Relaxed structures: Rb2K2CdP2

In Rb2K2CdP2, one Rb atom in 8 was replaced by Sr or Ba. All runs used one cell of 28 atoms, in which the atoms and the lattice relaxed.

Sr substituting for Rb in Rb2K2CdP2 (R-3m), 1 in 8, spin-polarized, relaxed in r2SCAN (our DFT code):
{"group": "R3m", "cell": {"a": 11.608, "c": 27.166}, "sites": [["Cd", "3a", 0, 0, 0.501], ["Cd", "9b", 0.1821, 0.3642, 0.8346], ["K", "3a", 0, 0, 0.2843], ["K", "3a", 0, 0, 0.7045], ["K", "9b", 0.1721, 0.3442, 0.626], ["K", "9b", 0.1752, 0.3504, 0.0394], ["P", "3a", 0, 0, 0.4124], ["P", "3a", 0, 0, 0.5895], ["P", "9b", 0.008, 0.504, 0.5888], ["P", "9b", 0.1798, 0.3597, 0.745], ["Rb", "3a", 0, 0, 0.884], ["Rb", "9b", 0.167, 0.334, 0.2287], ["Rb", "9b", 0.1689, 0.3378, 0.4475], ["Sr", "3a", 0, 0, 0.0942]]}

Sr substituting for Rb in Rb2K2CdP2 (R-3m), 1 in 8, spin-polarized, relaxed in PBEsol (our DFT code):
{"group": "R3m", "cell": {"a": 11.473, "c": 26.95}, "sites": [["Cd", "3a", 0, 0, 0.501], ["Cd", "9b", 0.1817, 0.3634, 0.8345], ["K", "3a", 0, 0, 0.285], ["K", "3a", 0, 0, 0.7044], ["K", "9b", 0.172, 0.344, 0.6261], ["K", "9b", 0.1751, 0.3501, 0.0395], ["P", "3a", 0, 0, 0.4121], ["P", "3a", 0, 0, 0.5898], ["P", "9b", 0.0069, 0.5034, 0.5891], ["P", "9b", 0.1798, 0.3597, 0.7447], ["Rb", "3a", 0, 0, 0.885], ["Rb", "9b", 0.1673, 0.3347, 0.2285], ["Rb", "9b", 0.1688, 0.3375, 0.447], ["Sr", "3a", 0, 0, 0.0943]]}

Sr substituting for Rb in Rb2K2CdP2 (R-3m), 1 in 8, spin-polarized, relaxed in r2SCAN+D3(BJ) (our DFT code):
{"group": "R3m", "cell": {"a": 11.493, "c": 26.936}, "sites": [["Cd", "3a", 0, 0, 0.5012], ["Cd", "9b", 0.183, 0.3661, 0.8345], ["K", "3a", 0, 0, 0.2843], ["K", "3a", 0, 0, 0.7056], ["K", "9b", 0.1717, 0.3433, 0.6256], ["K", "9b", 0.1755, 0.351, 0.0397], ["P", "3a", 0, 0, 0.4121], ["P", "3a", 0, 0, 0.5902], ["P", "9b", 0.0083, 0.5041, 0.5891], ["P", "9b", 0.179, 0.358, 0.7443], ["Rb", "3a", 0, 0, 0.8826], ["Rb", "9b", 0.167, 0.334, 0.2292], ["Rb", "9b", 0.1692, 0.3384, 0.4481], ["Sr", "3a", 0, 0, 0.0927]]}

Sr substituting for Rb in Rb2K2CdP2 (R-3m), 1 in 8, spin-polarized, relaxed in HSE06 (VASP):
{"group": "R3m", "cell": {"a": 11.644, "c": 27.246}, "sites": [["Cd", "3a", 0, 0, 0.501], ["Cd", "9b", 0.1813, 0.3625, 0.8346], ["K", "3a", 0, 0, 0.2853], ["K", "3a", 0, 0, 0.7038], ["K", "9b", 0.1724, 0.3448, 0.6261], ["K", "9b", 0.175, 0.35, 0.0393], ["P", "3a", 0, 0, 0.4124], ["P", "3a", 0, 0, 0.5896], ["P", "9b", 0.007, 0.5035, 0.5889], ["P", "9b", 0.1805, 0.3611, 0.745], ["Rb", "3a", 0, 0, 0.8866], ["Rb", "9b", 0.1673, 0.3346, 0.2305], ["Rb", "9b", 0.1686, 0.3373, 0.4448], ["Sr", "3a", 0, 0, 0.0935]]}

Sr substituting for Rb in Rb2K2CdP2 (R-3m), 1 in 8, spin-polarized, relaxed in revM06 (VASP):
{"group": "R3m", "cell": {"a": 11.555, "c": 26.922}, "sites": [["Cd", "3a", 0, 0, 0.5019], ["Cd", "9b", 0.1807, 0.3613, 0.834], ["K", "3a", 0, 0, 0.2861], ["K", "3a", 0, 0, 0.7072], ["K", "9b", 0.1704, 0.3408, 0.6244], ["K", "9b", 0.1758, 0.3516, 0.0403], ["P", "3a", 0, 0, 0.4122], ["P", "3a", 0, 0, 0.5916], ["P", "9b", 0.0063, 0.5032, 0.5894], ["P", "9b", 0.1799, 0.3599, 0.7435], ["Rb", "3a", 0, 0, 0.8856], ["Rb", "9b", 0.1672, 0.3344, 0.2303], ["Rb", "9b", 0.1692, 0.3384, 0.446], ["Sr", "3a", 0, 0, 0.0919]]}

Ba substituting for Rb in Rb2K2CdP2 (R-3m), 1 in 8, relaxed in r2SCAN (our DFT code):
{"group": "R3m", "cell": {"a": 11.679, "c": 27.123}, "sites": [["Ba", "3a", 0, 0, 0.0878], ["Cd", "3a", 0, 0, 0.5001], ["Cd", "9b", 0.1794, 0.3587, 0.8347], ["K", "3a", 0, 0, 0.2855], ["K", "3a", 0, 0, 0.7051], ["K", "9b", 0.1709, 0.3419, 0.6259], ["K", "9b", 0.1765, 0.353, 0.04], ["P", "3a", 0, 0, 0.4114], ["P", "3a", 0, 0, 0.5886], ["P", "9b", 0.0059, 0.503, 0.5893], ["P", "9b", 0.1741, 0.3481, 0.745], ["Rb", "3a", 0, 0, 0.886], ["Rb", "9b", 0.1671, 0.3341, 0.2295], ["Rb", "9b", 0.1689, 0.3379, 0.4474]]}

Ba substituting for Rb in Rb2K2CdP2 (R-3m), 1 in 8, relaxed in PBEsol (our DFT code):
{"group": "R3m", "cell": {"a": 11.542, "c": 26.927}, "sites": [["Ba", "3a", 0, 0, 0.0892], ["Cd", "3a", 0, 0, 0.5002], ["Cd", "9b", 0.1787, 0.3574, 0.8346], ["K", "3a", 0, 0, 0.2858], ["K", "3a", 0, 0, 0.7051], ["K", "9b", 0.171, 0.3421, 0.6261], ["K", "9b", 0.1761, 0.3523, 0.0399], ["P", "3a", 0, 0, 0.4113], ["P", "3a", 0, 0, 0.5891], ["P", "9b", 0.0047, 0.5024, 0.5896], ["P", "9b", 0.1745, 0.3489, 0.7448], ["Rb", "3a", 0, 0, 0.8874], ["Rb", "9b", 0.1674, 0.3348, 0.2289], ["Rb", "9b", 0.1688, 0.3376, 0.4467]]}

Ba substituting for Rb in Rb2K2CdP2 (R-3m), 1 in 8, relaxed in r2SCAN+D3(BJ) (our DFT code):
{"group": "R3m", "cell": {"a": 11.565, "c": 26.859}, "sites": [["Ba", "3a", 0, 0, 0.0853], ["Cd", "3a", 0, 0, 0.5003], ["Cd", "9b", 0.1808, 0.3617, 0.8346], ["K", "3a", 0, 0, 0.2852], ["K", "3a", 0, 0, 0.7061], ["K", "9b", 0.1705, 0.341, 0.6253], ["K", "9b", 0.1767, 0.3533, 0.0405], ["P", "3a", 0, 0, 0.411], ["P", "3a", 0, 0, 0.5894], ["P", "9b", 0.0068, 0.5034, 0.5898], ["P", "9b", 0.1733, 0.3466, 0.7443], ["Rb", "3a", 0, 0, 0.8838], ["Rb", "9b", 0.1669, 0.3338, 0.2302], ["Rb", "9b", 0.1692, 0.3384, 0.4482]]}

Ba substituting for Rb in Rb2K2CdP2 (R-3m), 1 in 8, relaxed in HSE06 (VASP):
{"group": "R3m", "cell": {"a": 11.711, "c": 27.237}, "sites": [["Ba", "3a", 0, 0, 0.0877], ["Cd", "3a", 0, 0, 0.5002], ["Cd", "9b", 0.1788, 0.3576, 0.8347], ["K", "3a", 0, 0, 0.2861], ["K", "3a", 0, 0, 0.7043], ["K", "9b", 0.1716, 0.3431, 0.6262], ["K", "9b", 0.1766, 0.3533, 0.0396], ["P", "3a", 0, 0, 0.4116], ["P", "3a", 0, 0, 0.5887], ["P", "9b", 0.0048, 0.5024, 0.5893], ["P", "9b", 0.175, 0.35, 0.7452], ["Rb", "3a", 0, 0, 0.8885], ["Rb", "9b", 0.1674, 0.3349, 0.2311], ["Rb", "9b", 0.1689, 0.3377, 0.4449]]}
